Relaxed point defects in In4Se3S2 (C2/m)

Each is one defect in a periodic cell, named by the atoms that it adds and removes. Nearby atoms may have rearranged, and its site needn't be the most stable one. Unless it was free, the lattice is the bulk crystal's, which may come from another functional.

One In vacancy (In23S12Se18), relaxed in r2SCAN+rVV10:
53
Lattice="1.5929 5.8916 8.4114 0 11.7831 0 -13.274 23.5663 -0.0729" pbc="T T T"
Se -0.009 3.923 0.01
Se -0.009 7.86 0.01
In -1.876 5.892 0.906
In -1.893 9.811 0.89
In -1.893 13.755 0.89
In -8.518 19.714 0.856
In -8.518 27.419 0.856
Se -3.645 11.783 1.746
Se -3.671 15.71 1.718
Se -3.671 19.64 1.718
Se -10.342 21.594 1.709
Se -10.342 25.538 1.709
Se -10.266 29.458 1.691
In -5.617 13.714 2.646
In -5.592 17.675 2.638
In -5.617 21.635 2.646
In -12.107 27.425 2.601
In -12.107 31.49 2.601
In -12.17 35.349 2.606
S -7.181 19.647 3.25
S -7.181 27.485 3.25
S -0.435 5.892 3.251
S -0.538 9.82 3.278
S -0.538 13.746 3.278
S -7.162 23.566 3.311
S -4.562 13.776 5.115
S -4.551 17.675 5.071
S -4.562 21.573 5.115
S -11.202 27.46 5.066
S -11.202 31.455 5.066
S -11.211 35.349 5.073
In 0.515 5.892 5.706
In 0.444 9.828 5.749
In 0.444 13.738 5.749
In -6.183 19.594 5.747
In -6.145 23.566 5.655
In -6.183 27.539 5.747
Se -8.132 29.458 6.465
Se -8.058 21.611 6.634
Se -8.058 25.521 6.634
Se -1.445 11.783 6.668
Se -1.421 15.699 6.658
Se -1.421 19.65 6.658
In -3.23 13.786 7.52
In -3.208 17.675 7.527
In -3.23 21.563 7.52
In -9.736 27.544 7.525
In -9.736 31.371 7.525
In -9.813 35.349 7.507
Se 1.56 17.675 8.395
Se -5.019 19.646 8.366
Se -5.036 23.566 8.36
Se -5.019 27.486 8.366
